Relaxed structures from a DFT study of a regular Ga-O bond near the interface of amorphous HfO2 on amorphous InGaZnO4

They can include metastable forms and reference structures, such as a clean host or a free molecule. Learned potentials proposed many of the starting structures, and made any amorphous part.

A reaction's end (Ga20H2Hf40In20O160Zn20), relaxed in r2SCAN:
262
Lattice="11 0 0 0 11 0 0 0 26.3517" pbc="T T T"
O 7.844 1.033 0.099
O 6.032 8.529 0.12
H 2.334 1.234 0.217
In 1.701 9.276 0.215
H 2.42 1.983 0.387
O 4.427 5.74 0.433
O 4.497 0.27 0.503
O 3.449 8.296 0.631
Ga 0.899 4.374 0.71
In 9.514 2.221 0.864
Zn 5.123 2.052 1.02
O 10.415 5.65 0.967
O 0.2 8.024 1.136
O 7.682 9.801 1.509
Zn 6.987 7.657 1.646
O 7.172 5.527 1.692
In 4.747 9.67 1.793
O 0.834 10.387 1.841
In 9.756 9.629 1.856
O 0.722 2.94 2.048
O 1.883 5.415 1.965
Zn 7.299 0.638 2.052
In 3.662 6.667 2.161
In 1.818 1.157 2.324
O 6.569 2.462 2.334
Ga 8.968 5.574 2.283
O 3.631 2.254 2.376
O 8.795 7.515 2.36
Ga 0.643 6.777 2.457
O 9.265 0.904 2.663
O 9.177 3.723 2.674
Zn 6.151 4.266 2.819
O 5.334 7.86 2.789
Zn 2.945 3.924 2.949
O 3.187 10.479 3.038
O 1.989 7.837 3.11
O 5.867 10.912 3.346
O 4.538 5.007 3.49
Ga 1.587 9.574 3.642
O 10.466 5.988 3.681
Zn 4.293 0.992 3.803
Zn 8.088 2.51 3.838
In 0.056 3.915 3.844
O 10.397 9.344 3.928
O 1.148 0.691 4.245
O 7.662 6.02 4.537
In 9.123 7.654 4.538
O 1.965 4.087 4.626
In 10.126 0.415 4.659
In 5.758 7.191 4.733
Ga 6.795 10.402 4.835
O 3.643 6.871 5.006
O 7.268 8.68 4.977
O 6.745 3.28 5.065
O 8.118 0.705 5.239
O 10.152 2.69 5.232
O 3.698 1.769 5.461
O 1.996 9.434 5.508
In 3.624 4.863 5.602
Ga 7.25 4.835 5.886
Zn 5.388 2.217 6.113
In 1.994 0.647 6.18
Ga 2.981 8.041 6.207
O 5.924 0.112 6.317
O 5.627 5.629 6.328
O 9.896 7.56 6.496
O 10.911 10.776 6.545
O 4.744 8.498 6.759
Zn 0.367 8.832 6.821
Ga 10.596 3.095 6.977
Ga 7.696 1.001 7.098
O 8.318 4.917 7.394
O 0.045 4.806 7.459
O 1.806 7.464 7.482
Ga 4.86 10.171 7.499
O 0.961 1.963 7.649
O 3.254 4.516 7.615
Ga 9.728 6.137 7.607
O 6.43 2.264 7.732
Zn 5.554 6.982 7.74
O 9.153 2.191 7.782
O 3.121 10.739 7.75
Zn 1.713 5.632 8.14
O 8.421 10.619 8.078
In 10.355 0.428 8.48
O 7.201 7.277 8.694
In 7.773 3.495 8.934
O 0.565 9.578 8.867
O 5.737 10.44 9.064
Zn 1.996 2.309 9.199
Ga 4.182 4.551 9.289
O 4.502 6.46 9.27
O 10.237 6.712 9.344
In 7.541 9.203 9.27
Ga 2.349 10.009 9.297
Zn 5.479 1.415 9.464
O 3.911 2.69 9.573
O 6.078 4.49 10.019
O 3.632 8.921 10.01
O 2.392 5.411 10.136
Ga 10.874 8.365 10.096
O 2.134 0.49 10.314
O 7.159 1.981 10.29
O 10.066 0.97 10.443
O 9.016 3.99 10.577
In 6.319 6.604 10.566
Ga 3.145 7.158 10.552
O 9.247 9.068 10.616
Ga 9.619 5.713 10.789
O 1.312 2.781 10.973
O 1.383 7.927 11.073
O 6.466 8.777 11.093
Ga 4.908 9.857 11.111
O 5.052 0.684 11.33
In 8.277 0.652 11.372
Zn 0.631 0.622 11.582
In 3.377 1.847 11.594
O 8.169 6.45 11.627
Zn 6.746 3.339 11.718
Ga 1.697 4.431 11.666
O 10.989 5.235 11.911
O 4.535 6.754 11.889
O 3.487 3.922 12.156
In 9.866 3.227 12.424
In 8.565 8.457 12.567
O 0.249 9.947 12.553
O 4.21 9.416 12.779
O 7.926 2.173 12.89
Ga 4.457 5.234 12.894
Ga 1.046 8.331 12.963
O 8.013 10.501 13.026
O 6.181 4.535 13.142
O 10.765 1.559 13.207
O 2.623 1.008 13.331
O 2.003 6.689 13.429
O 10.376 7.493 13.362
Zn 5.503 8.252 13.475
O 1.162 3.922 13.592
Zn 7.753 5.791 13.714
O 7.2 7.622 13.85
O 9.379 4.596 13.973
Zn 10.282 10.717 13.966
Hf 0.206 5.731 14.125
Zn 3.275 10.32 14.156
Hf 1.421 2.128 14.47
Hf 7.409 0.963 14.616
O 4.25 5.513 14.722
O 1.837 8.857 14.724
O 5.644 2.251 15.047
Hf 2.98 7.134 15.252
O 4.697 8.217 15.307
Hf 5.662 4.227 15.396
O 8.961 10.873 15.377
O 0.663 0.314 15.51
O 8.418 2.35 15.718
O 7.335 5.196 15.669
O 6.083 10.822 15.71
O 2.872 2.623 15.841
O 1.633 5.663 15.81
O 0.076 2.787 15.926
O 10.181 6.018 15.904
O 3.342 10.732 16.052
Hf 9.186 4.26 16.177
Hf 4.522 1.258 16.513
Hf 9.989 1.15 16.566
Hf 1.3 9.735 16.706
Hf 5.844 9.027 16.756
O 7.524 8.049 16.919
O 2.398 7.853 17.119
O 10.8 8.258 17.12
O 5.378 4.242 17.326
Hf 0.595 6.41 17.434
Hf 1.764 3.35 17.482
O 10.884 4.34 17.633
O 10.483 10.602 17.812
O 8.303 4.602 17.945
O 5.09 7.38 17.875
O 5.852 1.44 18.02
Hf 6.745 6.094 18.137
Hf 9.044 8.741 18.14
O 9.332 1.973 18.296
O 3.468 2.261 18.252
O 2.251 10.259 18.334
O 2.119 5.141 18.534
O 5.113 9.891 18.51
O 7.97 10.398 18.564
O 1.023 1.992 18.676
Hf 3.545 8.483 18.977
Hf 5.225 3.174 19.14
O 8.118 7.165 19.188
Hf 9.814 3.781 19.278
O 10.584 6.13 19.295
Hf 9.676 0.411 19.638
Hf 2.564 0.825 19.673
O 5.837 5.269 19.68
O 1.66 7.761 19.659
Hf 6.326 0.219 19.752
O 9.984 8.941 19.971
O 6.844 2.434 20.156
O 4.56 1.238 20.345
Hf 1.408 5.776 20.361
O 8.612 4.746 20.53
O 0.52 0.164 20.587
O 4.266 7.563 20.614
O 3.001 9.895 20.588
O 0.414 4.057 20.68
O 9.646 2.223 20.767
O 4.185 3.78 20.781
O 8.14 0.148 20.941
Hf 9.28 6.644 20.891
Hf 0.814 9.113 21.032
O 2.276 1.982 21.371
O 6.035 9.876 21.424
Hf 4.708 5.677 21.567
Hf 7.574 3.436 21.734
O 0.181 6.999 21.736
Hf 0.376 2.275 21.811
O 7.951 7.795 21.841
O 2.578 5.901 21.965
Hf 4.239 9.158 22.186
Hf 4.129 2.297 22.309
O 6.551 5.107 22.267
Hf 7.991 9.744 22.398
O 2.096 8.654 22.583
O 10.132 9.535 22.575
O 4.079 0.195 22.76
O 9.007 5.613 22.839
O 6.158 2.336 22.881
O 5.176 7.295 23
O 4.178 4.255 23.204
O 8.662 2.868 23.341
O 0.448 0.901 23.351
O 0.384 3.43 23.475
Hf 7.281 6.663 23.5
Hf 1.535 6.934 23.452
O 8.543 0.007 24.057
O 7.297 8.68 24.111
O 3.211 2.069 24.285
Hf 9.677 4.408 24.361
O 4.095 9.169 24.355
Hf 10.545 10.389 24.379
O 0.135 5.943 24.637
Hf 7.219 1.992 24.657
O 3.018 6.365 24.672
Hf 4 0.142 24.767
O 6.081 0.26 24.761
O 0.591 8.472 24.832
Hf 1.137 2.078 24.907
O 5.936 5.837 24.88
Hf 4.022 4.394 25.163
O 8.526 6.278 25.244
Hf 4.656 7.431 25.28
O 1.984 10.879 25.274
O 5.564 3.078 25.74
O 8.25 3.566 25.708
Hf 7.409 9.979 25.729
O 10.708 0.896 25.898
O 10.769 3.4 25.927
O 2.265 3.782 25.947
Hf 10.18 7.234 25.861
O 9.399 9.236 25.915
Zn 6.901 4.871 26.258

A reaction's end (Ga20H2Hf40In20O160Zn20), relaxed in r2SCAN:
262
Lattice="11 0 0 0 11 0 0 0 26.3517" pbc="T T T"
O 7.738 1.006 0.086
Ga 0.936 4.934 0.131
O 6.016 8.506 0.105
In 1.675 9.229 0.201
H 2.071 1.661 0.4
O 4.416 5.737 0.423
O 4.452 0.249 0.5
O 3.437 8.282 0.621
In 9.357 2.226 0.839
O 10.267 5.739 0.932
Zn 5.118 2.043 1.002
O 0.162 8.022 1.106
H 0.583 3.118 1.482
O 7.618 9.8 1.507
Zn 6.959 7.63 1.64
O 1.789 5.47 1.749
O 7.142 5.506 1.694
In 4.775 9.65 1.786
O 0.822 10.32 1.831
In 9.717 9.673 1.866
Zn 7.255 0.625 2.069
In 2.005 1.04 2.055
In 3.625 6.656 2.164
O 6.66 2.504 2.254
Ga 8.93 5.587 2.296
O 3.742 2.273 2.413
O 0.887 2.865 2.37
Ga 0.605 6.791 2.433
O 8.754 7.541 2.357
O 9.245 0.896 2.613
O 9.216 3.735 2.698
Zn 2.81 3.893 2.842
Zn 6.053 4.242 2.777
O 5.323 7.842 2.778
O 3.228 10.439 3.013
O 1.956 7.831 3.102
O 4.446 4.984 3.425
O 5.857 10.942 3.367
Ga 1.581 9.606 3.62
O 10.436 6.04 3.677
Zn 4.258 0.99 3.835
Zn 8.056 2.538 3.817
In 0.013 4.007 3.938
O 10.344 9.373 3.926
O 1.213 0.623 4.142
O 7.668 6.046 4.534
In 9.11 7.695 4.538
In 10.174 0.471 4.602
O 1.947 4.235 4.574
In 5.767 7.237 4.738
Ga 6.817 10.442 4.837
O 6.714 3.304 5.047
O 3.666 6.895 4.977
O 7.264 8.715 4.99
O 8.143 0.745 5.219
O 10.194 2.678 5.263
O 3.677 1.796 5.483
In 3.638 4.873 5.548
O 1.985 9.417 5.495
Ga 7.245 4.852 5.871
In 1.978 0.638 6.135
Zn 5.372 2.236 6.128
Ga 2.986 8.04 6.19
O 5.935 0.141 6.317
O 5.627 5.652 6.309
O 9.898 7.57 6.495
O 10.914 10.797 6.514
O 4.748 8.513 6.748
Zn 0.374 8.841 6.788
Ga 10.609 3.09 7.01
Ga 7.712 1.024 7.084
O 0.052 4.813 7.445
O 8.319 4.922 7.381
O 1.818 7.462 7.472
Ga 4.862 10.188 7.484
O 3.28 4.524 7.58
Ga 9.73 6.143 7.598
O 0.97 1.954 7.658
O 6.441 2.282 7.728
Zn 5.548 6.993 7.733
O 3.117 10.744 7.727
O 9.158 2.2 7.8
Zn 1.733 5.628 8.105
O 8.421 10.627 8.06
In 10.361 0.419 8.464
O 7.195 7.289 8.689
O 0.569 9.573 8.847
In 7.772 3.507 8.935
O 5.731 10.447 9.058
Zn 2.012 2.289 9.199
Ga 4.185 4.553 9.268
O 4.502 6.463 9.263
O 10.233 6.706 9.341
In 7.541 9.216 9.26
Ga 2.354 10.011 9.274
Zn 5.486 1.42 9.464
O 3.918 2.696 9.571
O 6.081 4.497 10.018
O 3.629 8.92 10.004
O 2.396 5.404 10.125
Ga 10.877 8.361 10.078
O 2.144 0.479 10.312
O 7.162 1.988 10.293
O 10.075 0.955 10.432
Ga 3.142 7.155 10.541
O 9.012 3.99 10.589
In 6.318 6.612 10.558
O 9.251 9.066 10.605
Ga 9.619 5.713 10.79
O 1.324 2.771 10.976
O 1.378 7.92 11.07
O 6.47 8.788 11.091
Ga 4.903 9.861 11.103
O 5.053 0.686 11.331
In 8.288 0.663 11.371
Zn 0.634 0.616 11.577
In 3.38 1.849 11.598
O 8.168 6.452 11.626
Zn 6.754 3.35 11.718
Ga 1.697 4.428 11.658
O 10.989 5.231 11.913
O 4.535 6.754 11.885
O 3.48 3.923 12.171
In 9.864 3.235 12.441
In 8.565 8.456 12.554
O 0.256 9.949 12.564
O 4.207 9.417 12.775
O 7.923 2.176 12.899
Ga 4.46 5.235 12.893
Ga 1.042 8.328 12.961
O 8.048 10.507 13.031
O 10.757 1.554 13.206
O 6.186 4.54 13.151
O 2.62 1.009 13.335
O 2 6.689 13.434
O 10.373 7.49 13.363
Zn 5.501 8.253 13.469
O 1.145 3.917 13.599
Zn 7.753 5.801 13.729
O 7.2 7.63 13.849
O 9.371 4.604 13.988
Zn 10.256 10.716 13.961
Hf 0.206 5.732 14.131
Zn 3.267 10.317 14.15
Hf 1.408 2.121 14.471
Hf 7.408 0.97 14.625
O 4.251 5.512 14.723
O 1.835 8.853 14.731
O 5.641 2.251 15.05
Hf 2.981 7.133 15.255
O 4.699 8.214 15.304
Hf 5.664 4.228 15.398
O 8.954 10.878 15.395
O 0.652 0.314 15.523
O 8.41 2.354 15.735
O 7.331 5.207 15.702
O 6.077 10.821 15.71
O 2.861 2.616 15.842
O 1.635 5.662 15.818
O 0.065 2.786 15.934
O 10.185 6.019 15.915
O 3.335 10.726 16.05
Hf 9.191 4.261 16.195
Hf 4.51 1.255 16.509
Hf 9.983 1.149 16.583
Hf 1.305 9.737 16.708
Hf 5.845 9.023 16.754
O 7.534 8.063 16.921
O 2.404 7.851 17.126
O 10.806 8.261 17.132
O 5.363 4.228 17.326
Hf 0.602 6.413 17.442
Hf 1.763 3.347 17.483
O 10.89 4.343 17.64
O 10.476 10.602 17.838
O 5.098 7.37 17.872
O 5.831 1.424 18.021
O 8.317 4.599 17.97
Hf 6.752 6.085 18.134
Hf 9.048 8.749 18.149
O 9.335 1.987 18.318
O 3.453 2.252 18.256
O 2.255 10.264 18.338
O 2.127 5.134 18.543
O 5.118 9.875 18.516
O 7.976 10.403 18.586
O 1.008 2.001 18.685
Hf 3.549 8.477 18.981
Hf 5.209 3.164 19.137
O 8.122 7.157 19.183
Hf 9.84 3.796 19.302
O 10.598 6.113 19.308
Hf 9.676 0.438 19.656
Hf 2.536 0.824 19.687
O 5.847 5.252 19.68
O 1.657 7.757 19.663
Hf 6.319 0.213 19.756
O 9.985 8.876 19.994
O 6.838 2.417 20.135
O 4.54 1.227 20.356
Hf 1.429 5.773 20.369
O 0.519 0.144 20.582
O 8.636 4.753 20.57
O 4.265 7.546 20.612
O 2.991 9.881 20.597
O 0.424 4.074 20.729
O 9.66 2.236 20.8
O 4.175 3.771 20.776
Hf 9.294 6.665 20.887
O 8.136 0.16 20.951
Hf 0.814 9.111 21.035
O 2.247 1.986 21.394
O 6.032 9.873 21.427
Hf 4.721 5.66 21.562
Hf 7.569 3.412 21.711
O 0.187 6.991 21.763
O 7.952 7.786 21.846
Hf 0.366 2.317 21.899
O 2.588 5.905 21.98
Hf 4.24 9.153 22.195
Hf 4.111 2.265 22.312
O 6.578 5.097 22.263
Hf 7.995 9.748 22.402
O 2.095 8.643 22.597
O 10.118 9.572 22.575
O 4.048 0.172 22.77
O 6.152 2.304 22.849
O 9.076 5.636 22.908
O 5.188 7.282 22.999
O 4.198 4.236 23.184
O 8.644 2.884 23.337
O 0.451 0.938 23.389
Hf 7.274 6.658 23.498
Hf 1.526 6.944 23.452
O 0.337 3.454 23.589
O 8.493 0.038 24.047
O 7.321 8.667 24.116
O 3.212 2.036 24.303
Hf 9.653 4.384 24.387
O 4.072 9.145 24.355
Hf 10.561 10.427 24.385
Hf 7.199 1.929 24.613
O 6.017 0.232 24.731
O 2.997 6.378 24.667
Hf 3.921 0.119 24.791
O 0.495 8.426 24.786
O 5.924 5.807 24.871
O 0.236 5.872 24.887
Hf 1.166 2.055 25.067
Hf 4.084 4.37 25.137
O 8.477 6.252 25.247
O 1.861 10.8 25.203
Hf 4.641 7.412 25.285
O 5.591 3.05 25.721
O 8.27 3.515 25.715
Hf 7.356 9.982 25.726
O 2.268 3.872 25.782
O 10.577 0.935 25.876
Hf 10.056 7.314 25.883
O 9.363 9.296 25.94
O 10.861 3.405 26.195
Zn 6.916 4.855 26.254

A reaction's end (Ga20H2Hf40In20O160Zn20), relaxed in HSE06:
262
Lattice="11 0 0 0 11 0 0 0 26.3517" pbc="T T T"
O 7.844 1.042 0.092
O 6.037 8.543 0.121
H 2.35 1.234 0.222
In 1.697 9.282 0.219
H 2.428 1.983 0.405
O 4.418 5.761 0.422
O 4.528 0.265 0.5
O 3.444 8.309 0.625
Ga 0.905 4.366 0.716
In 9.506 2.211 0.852
Zn 5.117 2.054 1.028
O 10.429 5.657 0.956
O 0.197 8.027 1.129
O 7.721 9.804 1.491
Zn 6.99 7.659 1.645
O 7.181 5.527 1.693
In 4.742 9.667 1.784
O 0.823 10.385 1.845
In 9.764 9.601 1.86
O 1.889 5.423 1.953
Zn 7.305 0.632 2.052
O 0.752 2.952 2.069
In 3.661 6.67 2.149
In 1.805 1.153 2.331
O 6.56 2.459 2.344
Ga 8.981 5.571 2.268
O 3.615 2.241 2.379
Ga 0.645 6.773 2.444
O 8.797 7.505 2.365
O 9.255 0.942 2.677
O 9.195 3.732 2.662
Zn 6.157 4.271 2.827
O 5.328 7.858 2.776
Zn 2.942 3.92 2.95
O 3.181 10.474 3.011
O 1.986 7.837 3.092
O 5.874 10.891 3.342
O 4.531 5.013 3.48
Ga 1.597 9.572 3.629
O 10.474 5.984 3.667
Zn 4.29 0.973 3.79
Zn 8.107 2.513 3.825
In 0.06 3.921 3.848
O 10.369 9.341 3.924
O 1.144 0.67 4.243
O 7.659 6.015 4.545
In 9.113 7.643 4.535
O 1.969 4.105 4.627
In 10.126 0.402 4.656
In 5.764 7.183 4.712
Ga 6.799 10.392 4.836
O 3.659 6.897 4.993
O 7.258 8.666 4.961
O 6.763 3.276 5.069
O 10.171 2.687 5.226
O 8.13 0.674 5.252
O 3.71 1.715 5.468
O 1.994 9.431 5.489
In 3.609 4.907 5.589
Ga 7.242 4.834 5.892
Zn 5.402 2.2 6.107
In 1.994 0.628 6.173
Ga 2.987 8.054 6.197
O 5.935 0.096 6.318
O 5.622 5.64 6.308
O 9.891 7.527 6.482
O 10.91 10.76 6.54
O 4.733 8.502 6.767
Zn 0.361 8.809 6.806
Ga 10.602 3.07 6.975
Ga 7.701 0.982 7.102
O 8.303 4.908 7.405
O 1.801 7.444 7.44
O 0.039 4.783 7.459
Ga 4.858 10.171 7.498
O 0.965 1.94 7.636
O 3.271 4.532 7.594
Ga 9.727 6.112 7.602
O 6.444 2.246 7.733
Zn 5.541 6.982 7.737
O 3.111 10.714 7.741
O 9.16 2.177 7.784
Zn 1.713 5.621 8.127
O 8.417 10.605 8.09
In 10.35 0.398 8.466
O 7.173 7.295 8.705
In 7.774 3.475 8.937
O 0.564 9.553 8.863
O 5.732 10.434 9.059
Zn 2.003 2.283 9.19
Ga 4.182 4.553 9.279
O 4.494 6.454 9.273
O 10.217 6.684 9.344
In 7.53 9.205 9.284
Ga 2.342 10.002 9.294
Zn 5.48 1.41 9.474
O 3.91 2.701 9.567
O 6.083 4.496 10.007
O 3.613 8.918 10.027
O 2.386 5.408 10.132
Ga 10.869 8.338 10.083
O 2.13 0.484 10.3
O 7.156 1.979 10.302
O 10.065 0.929 10.42
O 8.985 3.977 10.612
In 6.307 6.609 10.559
Ga 3.141 7.149 10.557
O 9.245 9.033 10.608
Ga 9.596 5.7 10.795
O 1.327 2.772 10.965
O 1.37 7.912 11.071
O 6.454 8.781 11.092
Ga 4.895 9.854 11.117
O 5.016 0.681 11.317
In 8.3 0.691 11.386
Zn 0.626 0.626 11.572
In 3.364 1.857 11.585
O 8.149 6.447 11.622
Zn 6.768 3.373 11.711
Ga 1.686 4.423 11.653
O 10.975 5.221 11.906
O 4.529 6.741 11.882
O 3.469 3.923 12.166
In 9.855 3.251 12.469
In 8.564 8.462 12.55
O 0.259 9.953 12.558
O 4.22 9.425 12.792
O 7.927 2.187 12.902
Ga 4.447 5.231 12.896
Ga 1.032 8.332 12.957
O 8.037 10.515 13.012
O 10.761 1.576 13.198
O 6.169 4.542 13.154
O 2.616 1.027 13.322
O 1.991 6.703 13.434
O 10.367 7.496 13.35
Zn 5.515 8.278 13.499
O 1.142 3.927 13.594
Zn 7.737 5.812 13.727
O 7.218 7.65 13.844
O 9.373 4.618 13.986
Zn 10.283 10.731 13.962
Hf 0.206 5.742 14.125
Zn 3.254 10.334 14.146
Hf 1.417 2.134 14.47
Hf 7.41 0.973 14.625
O 4.244 5.521 14.721
O 1.829 8.861 14.728
O 5.646 2.26 15.069
Hf 2.975 7.148 15.252
O 4.702 8.215 15.322
Hf 5.655 4.237 15.404
O 8.957 10.89 15.375
O 0.657 0.32 15.506
O 8.425 2.359 15.72
O 7.33 5.198 15.674
O 6.081 10.828 15.713
O 2.865 2.626 15.844
O 1.63 5.683 15.806
O 0.084 2.787 15.936
O 10.187 6.019 15.907
O 3.333 10.747 16.048
Hf 9.179 4.272 16.182
Hf 4.52 1.259 16.521
Hf 9.989 1.155 16.567
Hf 1.302 9.74 16.707
Hf 5.846 9.03 16.769
O 7.522 8.045 16.938
O 2.399 7.861 17.12
O 10.804 8.259 17.128
O 5.383 4.257 17.335
Hf 0.594 6.41 17.434
Hf 1.759 3.348 17.485
O 10.879 4.342 17.638
O 10.484 10.604 17.8
O 5.099 7.392 17.89
O 5.849 1.446 18.028
O 8.306 4.607 17.951
Hf 9.048 8.741 18.145
O 3.47 2.267 18.249
Hf 6.747 6.099 18.156
O 9.337 1.962 18.302
O 2.255 10.259 18.337
O 2.105 5.146 18.531
O 5.108 9.899 18.507
O 7.968 10.394 18.564
O 1.03 1.995 18.681
Hf 3.542 8.49 18.985
Hf 5.225 3.175 19.145
O 8.132 7.168 19.203
Hf 9.816 3.762 19.279
O 10.586 6.137 19.303
Hf 9.684 0.39 19.642
Hf 2.565 0.826 19.675
O 5.836 5.272 19.69
O 1.663 7.761 19.663
Hf 6.329 0.225 19.753
O 9.993 9.003 19.961
O 6.836 2.435 20.169
O 4.557 1.242 20.345
Hf 1.398 5.776 20.36
O 8.615 4.726 20.531
O 0.537 0.172 20.593
O 4.262 7.568 20.621
O 3.003 9.896 20.588
O 0.407 4.053 20.683
O 9.661 2.205 20.766
O 4.192 3.783 20.787
O 8.139 0.145 20.938
Hf 9.278 6.616 20.9
Hf 0.818 9.117 21.031
O 2.281 1.989 21.369
O 6.042 9.875 21.422
Hf 4.701 5.68 21.574
Hf 7.558 3.446 21.746
O 0.179 7.002 21.731
Hf 0.382 2.264 21.811
O 7.973 7.79 21.85
O 2.57 5.9 21.961
Hf 4.243 9.161 22.184
Hf 4.126 2.298 22.309
O 6.544 5.118 22.27
Hf 7.994 9.74 22.392
O 2.099 8.652 22.577
O 10.143 9.536 22.57
O 4.086 0.197 22.763
O 8.995 5.595 22.839
O 6.148 2.35 22.891
O 5.178 7.299 23.001
O 4.17 4.258 23.206
O 0.462 0.894 23.357
O 8.636 2.876 23.354
Hf 1.539 6.938 23.445
O 0.367 3.411 23.484
Hf 7.278 6.668 23.499
O 7.292 8.683 24.104
O 8.55 10.986 24.052
O 3.209 2.062 24.282
O 4.099 9.175 24.349
Hf 9.679 4.402 24.363
Hf 10.537 10.387 24.373
O 0.134 5.946 24.619
Hf 7.189 2.02 24.673
O 3.024 6.373 24.664
Hf 4.01 0.145 24.767
O 6.09 0.272 24.758
O 0.603 8.475 24.836
Hf 1.141 2.071 24.913
O 5.937 5.851 24.884
Hf 4.014 4.413 25.16
O 8.536 6.28 25.235
Hf 4.658 7.444 25.282
O 2.007 10.89 25.31
O 5.555 3.093 25.745
O 8.253 3.572 25.716
Hf 7.421 9.986 25.717
Hf 10.19 7.235 25.848
O 10.71 0.89 25.895
O 10.77 3.391 25.941
O 2.264 3.782 25.942
O 9.403 9.223 25.896
Zn 6.913 4.889 26.254
